Relaxed crystal structures

BeCdGe2P4 (I-4), relaxed in r2SCANh:
{"group": "I-4", "cell": {"a": 5.436, "c": 10.707}, "sites": [["Be", "2a", 0, 0, 0], ["Cd", "2c", 0, 0.5, 0.25], ["Ge", "2b", 0, 0, 0.5], ["Ge", "2d", 0, 0.5, 0.75], ["P", "8g", 0.2249, 0.2547, 0.8854]]}

Be7Cd8SnGe16P32 (I-4), relaxed in r2SCANh:
{"group": "I-4", "cell": {"a": 10.992, "c": 21.411}, "sites": [["Be", "2a", 0, 0, 0], ["Be", "4f", 0, 0.5, 0.0001], ["Be", "8g", 0.2497, 0.25, 0.2503], ["Cd", "8g", 0.0009, 0.7504, 0.8749], ["Cd", "8g", 0.0053, 0.7443, 0.3726], ["Sn", "2b", 0, 0, 0.5], ["Ge", "2c", 0, 0.5, 0.25], ["Ge", "2d", 0, 0.5, 0.75], ["Ge", "4e", 0, 0, 0.2498], ["Ge", "8g", 0.0003, 0.2486, 0.1255], ["Ge", "8g", 0.002, 0.2565, 0.6274], ["Ge", "8g", 0.2411, 0.2412, 0.0003], ["P", "8g", 0.1068, 0.8784, 0.0582], ["P", "8g", 0.1105, 0.3711, 0.0572], ["P", "8g", 0.1123, 0.3735, 0.5567], ["P", "8g", 0.1224, 0.1386, 0.6929], ["P", "8g", 0.1216, 0.6386, 0.193], ["P", "8g", 0.1235, 0.1382, 0.1932], ["P", "8g", 0.124, 0.6355, 0.6933], ["P", "8g", 0.1302, 0.8552, 0.5649]]}

Be8Cd7SnGe16P32 (I-4), no spin, relaxed in r2SCANh:
{"group": "I-4", "cell": {"a": 10.878, "c": 21.453}, "sites": [["Cd", "2a", 0, 0, 0], ["Cd", "4f", 0, 0.5, 0.0001], ["Cd", "8g", 0.2486, 0.2492, 0.2496], ["Be", "8g", -0.0014, 0.7504, 0.8748], ["Be", "8g", 0.0032, 0.7487, 0.3745], ["Sn", "2b", 0, 0, 0.5], ["Ge", "2c", 0, 0.5, 0.25], ["Ge", "2d", 0, 0.5, 0.75], ["Ge", "4e", 0, 0, 0.2496], ["Ge", "8g", -0.001, 0.25, 0.1253], ["Ge", "8g", 0.004, 0.2519, 0.6262], ["Ge", "8g", 0.2485, 0.2483, 0.0023], ["P", "8g", 0.1395, 0.872, 0.0675], ["P", "8g", 0.1371, 0.3737, 0.0682], ["P", "8g", 0.1387, 0.3756, 0.5681], ["P", "8g", 0.124, 0.1114, 0.6828], ["P", "8g", 0.1245, 0.6114, 0.1822], ["P", "8g", 0.123, 0.1111, 0.1819], ["P", "8g", 0.1236, 0.6128, 0.6824], ["P", "8g", 0.1396, 0.8723, 0.5675]]}

Be8Cd7PbGe16P32 (I-4), relaxed in r2SCANh:
{"group": "I-4", "cell": {"a": 10.914, "c": 21.456}, "sites": [["Be", "8g", 0.0003, 0.2495, 0.125], ["Be", "8g", 0.0015, 0.2524, 0.6264], ["Cd", "2a", 0, 0, 0], ["Cd", "4f", 0, 0.5, 0.5003], ["Cd", "8g", 0.2499, 0.2499, 0.2503], ["Pb", "2b", 0, 0, 0.5], ["Ge", "2c", 0, 0.5, 0.25], ["Ge", "2d", 0, 0.5, 0.75], ["Ge", "4e", 0, 0, 0.2499], ["Ge", "8g", 0, 0.2528, 0.3738], ["Ge", "8g", 0.0008, 0.2497, 0.8748], ["Ge", "8g", 0.2469, 0.7524, 0.0002], ["P", "8g", 0.1112, 0.6231, 0.1828], ["P", "8g", 0.1122, 0.6225, 0.6828], ["P", "8g", 0.1128, 0.1225, 0.1825], ["P", "8g", 0.1133, 0.1223, 0.6825], ["P", "8g", 0.1251, 0.8643, 0.0677], ["P", "8g", 0.1271, 0.3623, 0.0674], ["P", "8g", 0.128, 0.3629, 0.5678], ["P", "8g", 0.1387, 0.8505, 0.5742]]}

Be7Cd8SnGe16P32 (I-4), relaxed in HSEsol:
{"group": "I-4", "cell": {"a": 10.918, "c": 21.255}, "sites": [["Be", "2a", 0, 0, 0], ["Be", "4f", 0, 0.5, 0.0002], ["Be", "8g", 0.2496, 0.2499, 0.2503], ["Cd", "8g", 0.0008, 0.7502, 0.8749], ["Cd", "8g", 0.0055, 0.7442, 0.3724], ["Sn", "2b", 0, 0, 0.5], ["Ge", "2c", 0, 0.5, 0.25], ["Ge", "2d", 0, 0.5, 0.75], ["Ge", "4e", 0, 0, 0.2496], ["Ge", "8g", 0.0002, 0.2487, 0.1255], ["Ge", "8g", 0.0025, 0.2562, 0.6274], ["Ge", "8g", 0.2413, 0.2414, 0.0005], ["P", "8g", 0.1072, 0.8787, 0.0582], ["P", "8g", 0.1104, 0.3717, 0.0571], ["P", "8g", 0.1123, 0.3739, 0.5566], ["P", "8g", 0.1222, 0.6386, 0.193], ["P", "8g", 0.123, 0.1386, 0.6932], ["P", "8g", 0.124, 0.1382, 0.1932], ["P", "8g", 0.1244, 0.6357, 0.6933], ["P", "8g", 0.1303, 0.8563, 0.565]]}

Be8Cd8Ge16BiP31 (P1), relaxed in r2SCANh:
{"group": "P1", "cell": {"a": 10.93, "b": 10.911, "c": 13.251, "alpha": 114.26, "beta": 114.5, "gamma": 89.9}, "sites": [["Be", "1a", 0, 0, 0], ["Be", "1a", -0.0038, 0.0014, 0.5013], ["Be", "1a", -0.0021, 0.5026, 0.0003], ["Be", "1a", -0.0015, 0.5022, 0.5021], ["Be", "1a", 0.5003, -0.0013, -0.0027], ["Be", "1a", 0.4982, 0.0023, 0.5008], ["Be", "1a", 0.4997, 0.5009, 0.0015], ["Be", "1a", 0.5247, 0.53, 0.5189], ["Cd", "1a", 0.0944, 0.3842, 0.2305], ["Cd", "1a", 0.1227, 0.376, 0.7538], ["Cd", "1a", 0.1244, 0.8788, 0.2508], ["Cd", "1a", 0.1249, 0.8765, 0.7515], ["Cd", "1a", 0.6227, 0.3757, 0.2506], ["Cd", "1a", 0.6218, 0.376, 0.7496], ["Cd", "1a", 0.6241, 0.8763, 0.2496], ["Cd", "1a", 0.6281, 0.8804, 0.7531], ["Ge", "1a", 0.2502, 0.2494, -0.0003], ["Ge", "1a", 0.3767, 0.114, 0.2395], ["Ge", "1a", 0.2415, 0.2479, 0.5082], ["Ge", "1a", 0.3738, 0.1246, 0.7516], ["Ge", "1a", 0.2492, 0.7473, -0.0008], ["Ge", "1a", 0.3749, 0.6281, 0.2519], ["Ge", "1a", 0.2486, 0.7533, 0.5012], ["Ge", "1a", 0.3737, 0.6255, 0.7513], ["Ge", "1a", 0.7459, 0.2508, -0.0004], ["Ge", "1a", 0.8729, 0.1263, 0.2514], ["Ge", "1a", 0.7479, 0.252, 0.5003], ["Ge", "1a", 0.8736, 0.128, 0.7516], ["Ge", "1a", 0.7497, 0.7513, 0.0008], ["Ge", "1a", 0.8723, 0.6302, 0.2521], ["Ge", "1a", 0.7519, 0.7559, 0.5013], ["Ge", "1a", 0.8784, 0.6279, 0.7529], ["Bi", "1a", 0.3271, 0.3339, 0.3845], ["P", "1a", 0.4323, 0.1666, 0.1098], ["P", "1a", 0.0496, 0.0676, 0.3866], ["P", "1a", 0.1855, 0.4477, 0.1113], ["P", "1a", 0.3296, 0.3157, 0.8859], ["P", "1a", 0.4272, 0.1706, 0.6178], ["P", "1a", 0.0542, 0.0716, 0.8859], ["P", "1a", 0.1809, 0.4482, 0.6202], ["P", "1a", 0.3287, 0.8174, 0.3862], ["P", "1a", 0.4306, 0.671, 0.1164], ["P", "1a", 0.0512, 0.5757, 0.3876], ["P", "1a", 0.1846, 0.9406, 0.1117], ["P", "1a", 0.3292, 0.815, 0.8858], ["P", "1a", 0.4302, 0.6791, 0.6209], ["P", "1a", 0.0545, 0.5711, 0.8874], ["P", "1a", 0.1826, 0.9466, 0.6157], ["P", "1a", 0.8287, 0.3171, 0.3864], ["P", "1a", 0.9235, 0.1674, 0.1119], ["P", "1a", 0.5554, 0.0694, 0.3853], ["P", "1a", 0.6843, 0.4473, 0.1169], ["P", "1a", 0.8279, 0.3172, 0.8865], ["P", "1a", 0.9277, 0.1723, 0.6162], ["P", "1a", 0.5541, 0.0708, 0.8853], ["P", "1a", 0.6886, 0.4503, 0.6201], ["P", "1a", 0.8287, 0.8202, 0.3865], ["P", "1a", 0.9296, 0.6725, 0.1169], ["P", "1a", 0.5599, 0.5766, 0.3877], ["P", "1a", 0.6838, 0.9455, 0.1148], ["P", "1a", 0.8303, 0.8162, 0.8863], ["P", "1a", 0.9293, 0.6727, 0.6159], ["P", "1a", 0.5548, 0.5715, 0.8867], ["P", "1a", 0.6843, 0.9479, 0.6158]]}

Be8Cd7PbGe16P32 (I-4), relaxed in HSEsol:
{"group": "I-4", "cell": {"a": 10.835, "c": 21.353}, "sites": [["Be", "8g", 0.0003, 0.2495, 0.125], ["Be", "8g", 0.0019, 0.2523, 0.6264], ["Cd", "2a", 0, 0, 0], ["Cd", "4f", 0, 0.5, 0.5002], ["Cd", "8g", 0.2497, 0.7502, 0.7497], ["Pb", "2b", 0, 0, 0.5], ["Ge", "2c", 0, 0.5, 0.25], ["Ge", "2d", 0, 0.5, 0.75], ["Ge", "4e", 0, 0, 0.2499], ["Ge", "8g", 0.0002, 0.7471, 0.3737], ["Ge", "8g", 0.0011, 0.2498, 0.8748], ["Ge", "8g", 0.2469, 0.7524, 0.0001], ["P", "8g", 0.1111, 0.6238, 0.1827], ["P", "8g", 0.1121, 0.6231, 0.6827], ["P", "8g", 0.1128, 0.1229, 0.1824], ["P", "8g", 0.1133, 0.1228, 0.6826], ["P", "8g", 0.1247, 0.864, 0.0677], ["P", "8g", 0.1265, 0.3623, 0.0675], ["P", "8g", 0.1274, 0.3629, 0.5678], ["P", "8g", 0.1383, 0.8504, 0.5743]]}

Be8Cd8Ge16SbP31 (P1), relaxed in r2SCANh:
{"group": "P1", "cell": {"a": 10.917, "b": 10.903, "c": 13.236, "alpha": 114.26, "beta": 114.46, "gamma": 89.93}, "sites": [["Be", "1a", 0, 0, 0], ["Be", "1a", -0.0028, 0.0007, 0.501], ["Be", "1a", -0.0016, 0.5018, 0.0001], ["Be", "1a", -0.0011, 0.5015, 0.5015], ["Be", "1a", 0.5005, -0.0012, -0.0021], ["Be", "1a", 0.4987, 0.0013, 0.5006], ["Be", "1a", 0.5, 0.5005, 0.0011], ["Be", "1a", 0.518, 0.5222, 0.5136], ["Cd", "1a", 0.1041, 0.3817, 0.2367], ["Cd", "1a", 0.1234, 0.3755, 0.7531], ["Cd", "1a", 0.1248, 0.8776, 0.2507], ["Cd", "1a", 0.1249, 0.8759, 0.7511], ["Cd", "1a", 0.6235, 0.3756, 0.2507], ["Cd", "1a", 0.6227, 0.3756, 0.7497], ["Cd", "1a", 0.6249, 0.875, 0.2495], ["Cd", "1a", 0.6276, 0.8791, 0.7526], ["Ge", "1a", 0.2501, 0.2496, -0.0002], ["Ge", "1a", 0.3773, 0.1143, 0.2408], ["Ge", "1a", 0.243, 0.2478, 0.5074], ["Ge", "1a", 0.3743, 0.1244, 0.7516], ["Ge", "1a", 0.2495, 0.7474, -0.0009], ["Ge", "1a", 0.3749, 0.627, 0.2513], ["Ge", "1a", 0.2491, 0.7522, 0.501], ["Ge", "1a", 0.3744, 0.6252, 0.7511], ["Ge", "1a", 0.7472, 0.2508, -0.0001], ["Ge", "1a", 0.8736, 0.1259, 0.251], ["Ge", "1a", 0.7486, 0.2514, 0.5003], ["Ge", "1a", 0.874, 0.1271, 0.7513], ["Ge", "1a", 0.75, 0.7508, 0.0007], ["Ge", "1a", 0.8734, 0.6286, 0.2517], ["Ge", "1a", 0.7515, 0.7543, 0.5009], ["Ge", "1a", 0.8776, 0.627, 0.7521], ["Sb", "1a", 0.3288, 0.3264, 0.3849], ["P", "1a", 0.4321, 0.1673, 0.1108], ["P", "1a", 0.0507, 0.0676, 0.3862], ["P", "1a", 0.185, 0.447, 0.112], ["P", "1a", 0.33, 0.3154, 0.8859], ["P", "1a", 0.4281, 0.1701, 0.6175], ["P", "1a", 0.0545, 0.071, 0.8857], ["P", "1a", 0.1819, 0.4475, 0.6192], ["P", "1a", 0.3293, 0.8166, 0.386], ["P", "1a", 0.4306, 0.6704, 0.1159], ["P", "1a", 0.0524, 0.5741, 0.3871], ["P", "1a", 0.1846, 0.9408, 0.112], ["P", "1a", 0.3296, 0.8149, 0.8856], ["P", "1a", 0.4306, 0.6771, 0.6197], ["P", "1a", 0.0546, 0.5706, 0.8867], ["P", "1a", 0.1833, 0.946, 0.6155], ["P", "1a", 0.8293, 0.3165, 0.3861], ["P", "1a", 0.9255, 0.1683, 0.1128], ["P", "1a", 0.5562, 0.0686, 0.3853], ["P", "1a", 0.6846, 0.4466, 0.1165], ["P", "1a", 0.8287, 0.3167, 0.8862], ["P", "1a", 0.9284, 0.1715, 0.6159], ["P", "1a", 0.5548, 0.0706, 0.8856], ["P", "1a", 0.6878, 0.4489, 0.6187], ["P", "1a", 0.8296, 0.8186, 0.3863], ["P", "1a", 0.9299, 0.6717, 0.1164], ["P", "1a", 0.5589, 0.5751, 0.3871], ["P", "1a", 0.6843, 0.9452, 0.1147], ["P", "1a", 0.8306, 0.8159, 0.8861], ["P", "1a", 0.9295, 0.6719, 0.6155], ["P", "1a", 0.5551, 0.571, 0.8864], ["P", "1a", 0.6846, 0.947, 0.6157]]}

Be8HgCd7Ge16P32 (I-4), relaxed in r2SCANh:
{"group": "I-4", "cell": {"a": 10.87, "c": 21.418}, "sites": [["Be", "8g", 0.0001, 0.25, 0.1249], ["Be", "8g", 0, 0.25, 0.625], ["Hg", "2a", 0, 0, 0], ["Cd", "2b", 0, 0, 0.5], ["Cd", "4f", 0, 0.5, 0], ["Cd", "8g", 0.2499, 0.75, 0.7501], ["Ge", "2c", 0, 0.5, 0.25], ["Ge", "2d", 0, 0.5, 0.75], ["Ge", "4e", 0, 0, 0.25], ["Ge", "8g", 0, 0.2498, 0.8751], ["Ge", "8g", 0, 0.7501, 0.375], ["Ge", "8g", 0.2499, 0.2499, 0.0001], ["P", "8g", 0.1124, 0.1227, 0.1823], ["P", "8g", 0.1125, 0.1228, 0.6824], ["P", "8g", 0.1126, 0.6227, 0.1824], ["P", "8g", 0.1126, 0.6227, 0.6823], ["P", "8g", 0.1273, 0.3625, 0.0676], ["P", "8g", 0.1273, 0.3626, 0.5676], ["P", "8g", 0.1274, 0.8624, 0.5677], ["P", "8g", 0.1268, 0.8626, 0.0674]]}

CaBe8Cd7Ge16P32 (I-4), relaxed in r2SCANh:
{"group": "I-4", "cell": {"a": 10.915, "c": 21.449}, "sites": [["Ca", "2a", 0, 0, 0], ["Be", "8g", 0.0005, 0.2517, 0.126], ["Be", "8g", 0.0008, 0.2494, 0.6251], ["Cd", "2b", 0, 0, 0.5], ["Cd", "4f", 0, 0.5, 0.0002], ["Cd", "8g", 0.2499, 0.2499, 0.2503], ["Ge", "2c", 0, 0.5, 0.25], ["Ge", "2d", 0, 0.5, 0.75], ["Ge", "4e", 0, 0, 0.2499], ["Ge", "8g", 0.0003, 0.2499, 0.3749], ["Ge", "8g", 0.0007, 0.2527, 0.8741], ["Ge", "8g", 0.2472, 0.7524, 0.5005], ["P", "8g", 0.1106, 0.6232, 0.6829], ["P", "8g", 0.1123, 0.622, 0.1828], ["P", "8g", 0.1133, 0.1219, 0.1824], ["P", "8g", 0.1131, 0.1224, 0.6827], ["P", "8g", 0.125, 0.8646, 0.5679], ["P", "8g", 0.1271, 0.3622, 0.5674], ["P", "8g", 0.128, 0.3628, 0.0676], ["P", "8g", 0.1361, 0.8545, 0.0721]]}

Be8Cd8Ge16AsP31 (P1), relaxed in r2SCANh:
{"group": "P1", "cell": {"a": 10.887, "b": 10.879, "c": 13.2, "alpha": 114.31, "beta": 114.39, "gamma": 89.97}, "sites": [["Be", "1a", 0, 0, 0], ["Be", "1a", -0.0009, 0.0003, 0.5004], ["Be", "1a", -0.0004, 0.5007, 0.0001], ["Be", "1a", -0.0004, 0.5006, 0.5006], ["Be", "1a", 0.5001, -0.0003, -0.0007], ["Be", "1a", 0.4995, 0.0006, 0.5002], ["Be", "1a", 0.5, 0.5002, 0.0004], ["Be", "1a", 0.5065, 0.5079, 0.5049], ["Cd", "1a", 0.1173, 0.3772, 0.2452], ["Cd", "1a", 0.1243, 0.3753, 0.751], ["Cd", "1a", 0.1249, 0.876, 0.2502], ["Cd", "1a", 0.1249, 0.8754, 0.7504], ["Cd", "1a", 0.6244, 0.3752, 0.2502], ["Cd", "1a", 0.6241, 0.3752, 0.7499], ["Cd", "1a", 0.6248, 0.8752, 0.2499], ["Cd", "1a", 0.6257, 0.8764, 0.7509], ["Ge", "1a", 0.25, 0.2499, -0.0001], ["Ge", "1a", 0.3757, 0.1219, 0.2472], ["Ge", "1a", 0.2477, 0.2496, 0.5024], ["Ge", "1a", 0.3747, 0.125, 0.7505], ["Ge", "1a", 0.2499, 0.7494, -0.0002], ["Ge", "1a", 0.3749, 0.6258, 0.2505], ["Ge", "1a", 0.2497, 0.7509, 0.5004], ["Ge", "1a", 0.3747, 0.6251, 0.7504], ["Ge", "1a", 0.749, 0.2503, 0], ["Ge", "1a", 0.8744, 0.1253, 0.2504], ["Ge", "1a", 0.7495, 0.2505, 0.5001], ["Ge", "1a", 0.8746, 0.1258, 0.7505], ["Ge", "1a", 0.75, 0.7503, 0.0003], ["Ge", "1a", 0.8745, 0.6263, 0.2506], ["Ge", "1a", 0.7505, 0.7516, 0.5004], ["Ge", "1a", 0.8758, 0.6258, 0.7508], ["As", "1a", 0.3298, 0.3199, 0.3853], ["P", "1a", 0.4307, 0.169, 0.1134], ["P", "1a", 0.0537, 0.0694, 0.3857], ["P", "1a", 0.1849, 0.4456, 0.1138], ["P", "1a", 0.3301, 0.3156, 0.8855], ["P", "1a", 0.4293, 0.17, 0.6155], ["P", "1a", 0.0549, 0.0704, 0.8855], ["P", "1a", 0.1837, 0.4459, 0.6162], ["P", "1a", 0.3299, 0.8159, 0.3856], ["P", "1a", 0.4302, 0.6701, 0.1151], ["P", "1a", 0.0542, 0.5716, 0.3861], ["P", "1a", 0.1847, 0.9438, 0.1139], ["P", "1a", 0.33, 0.8154, 0.8854], ["P", "1a", 0.4301, 0.6722, 0.6163], ["P", "1a", 0.055, 0.5704, 0.8859], ["P", "1a", 0.1842, 0.9454, 0.615], ["P", "1a", 0.8299, 0.3159, 0.3856], ["P", "1a", 0.9283, 0.1691, 0.1139], ["P", "1a", 0.5554, 0.0697, 0.3854], ["P", "1a", 0.6847, 0.4456, 0.1153], ["P", "1a", 0.8297, 0.316, 0.8857], ["P", "1a", 0.9295, 0.1705, 0.6151], ["P", "1a", 0.5549, 0.0703, 0.8854], ["P", "1a", 0.6858, 0.4462, 0.6162], ["P", "1a", 0.83, 0.8166, 0.3857], ["P", "1a", 0.93, 0.6705, 0.1153], ["P", "1a", 0.5564, 0.5718, 0.3859], ["P", "1a", 0.6845, 0.945, 0.1147], ["P", "1a", 0.8303, 0.8157, 0.8856], ["P", "1a", 0.9299, 0.6706, 0.6151], ["P", "1a", 0.5551, 0.5704, 0.8857], ["P", "1a", 0.6846, 0.9457, 0.615]]}

MgBe8Cd7Ge16P32 (I-4), relaxed in r2SCANh:
{"group": "I-4", "cell": {"a": 10.869, "c": 21.409}, "sites": [["Mg", "2a", 0, 0, 0], ["Be", "8g", 0.0001, 0.2495, 0.1248], ["Be", "8g", 0.0002, 0.25, 0.6249], ["Cd", "2b", 0, 0, 0.5], ["Cd", "4f", 0, 0.5, 0.5001], ["Cd", "8g", 0.2498, 0.2499, 0.25], ["Ge", "2c", 0, 0.5, 0.25], ["Ge", "2d", 0, 0.5, 0.75], ["Ge", "4e", 0, 0, 0.2501], ["Ge", "8g", 0.0001, 0.2498, 0.8751], ["Ge", "8g", 0.0001, 0.7498, 0.375], ["Ge", "8g", 0.2495, 0.2497, 0], ["P", "8g", 0.1122, 0.377, 0.1823], ["P", "8g", 0.1125, 0.8774, 0.6822], ["P", "8g", 0.1127, 0.3773, 0.6823], ["P", "8g", 0.1126, 0.8771, 0.1825], ["P", "8g", 0.1263, 0.1357, 0.0669], ["P", "8g", 0.1272, 0.6376, 0.0677], ["P", "8g", 0.1272, 0.6376, 0.5677], ["P", "8g", 0.1276, 0.1377, 0.5676]]}

Be7Cd8SnGe16P32 (C2), no spin, relaxed in r2SCANh:
{"group": "C2", "cell": {"a": 15.4, "b": 21.287, "c": 11.008, "beta": 134.26}, "sites": [["Be", "2a", 0, 0, 0], ["Be", "2a", 0, 0.4988, 0], ["Be", "2b", 0, 0.4988, 0.5], ["Be", "4c", 0.2494, 0.7495, 0.498], ["Be", "4c", 0.2499, 0.7499, 0.9994], ["Cd", "4c", 0.0014, 0.6257, 0.2516], ["Cd", "4c", 0.0017, 0.1274, 0.2491], ["Cd", "4c", 0.2473, 0.3763, 0.2438], ["Cd", "4c", 0.2494, 0.3752, 0.7494], ["Sn", "2b", 0, 0.0207, 0.5], ["Ge", "2a", 0, 0.2502, 0], ["Ge", "2a", 0, 0.7521, 0], ["Ge", "2b", 0, 0.2491, 0.5], ["Ge", "2b", 0, 0.7509, 0.5], ["Ge", "4c", 0.0029, 0.3734, 0.2534], ["Ge", "4c", 0.0032, 0.8753, 0.7565], ["Ge", "4c", 0.2292, 0.4998, 0.9615], ["Ge", "4c", 0.2428, 0.626, 0.2371], ["Ge", "4c", 0.2463, 0.5007, 0.4997], ["Ge", "4c", 0.2478, 0.6255, 0.7462], ["P", "4c", 0.1082, 0.441, 0.9765], ["P", "4c", 0.1109, 0.4413, 0.4845], ["P", "4c", 0.1153, 0.5581, 0.7163], ["P", "4c", 0.1155, 0.9433, 0.9894], ["P", "4c", 0.1192, 0.9391, 0.4835], ["P", "4c", 0.1212, 0.3061, 0.7579], ["P", "4c", 0.122, 0.8074, 0.2584], ["P", "4c", 0.1223, 0.8075, 0.7591], ["P", "4c", 0.1236, 0.306, 0.2605], ["P", "4c", 0.1273, 0.5563, 0.2391], ["P", "4c", 0.1291, 0.0571, 0.2422], ["P", "4c", 0.1331, 0.6939, 0.0093], ["P", "4c", 0.1375, 0.6931, 0.5144], ["P", "4c", 0.1389, 0.1902, 0.5201], ["P", "4c", 0.1386, 0.1923, 0.0175], ["P", "4c", 0.1602, 0.0621, 0.8076]]}

CaBe7Cd8Ge16P32 (I-4), no spin, relaxed in r2SCANh:
{"group": "I-4", "cell": {"a": 11.003, "c": 21.441}, "sites": [["Ca", "2a", 0, 0, 0], ["Be", "2b", 0, 0, 0.5], ["Be", "4f", 0, 0.5, 0.0005], ["Be", "8g", 0.2489, 0.2497, 0.7503], ["Cd", "8g", 0.0009, 0.7515, 0.6247], ["Cd", "8g", 0.0038, 0.7453, 0.1272], ["Ge", "2c", 0, 0.5, 0.25], ["Ge", "2d", 0, 0.5, 0.75], ["Ge", "4e", 0, 0, 0.2494], ["Ge", "8g", 0.0001, 0.7509, 0.3744], ["Ge", "8g", 0.0023, 0.7405, 0.873], ["Ge", "8g", 0.2402, 0.2408, 0.5008], ["P", "8g", 0.1058, 0.8783, 0.442], ["P", "8g", 0.1116, 0.37, 0.4424], ["P", "8g", 0.1136, 0.3736, 0.9434], ["P", "8g", 0.1196, 0.1387, 0.8085], ["P", "8g", 0.1208, 0.6378, 0.3065], ["P", "8g", 0.1221, 0.1376, 0.3066], ["P", "8g", 0.124, 0.6317, 0.8059], ["P", "8g", 0.1367, 0.8475, 0.9329]]}
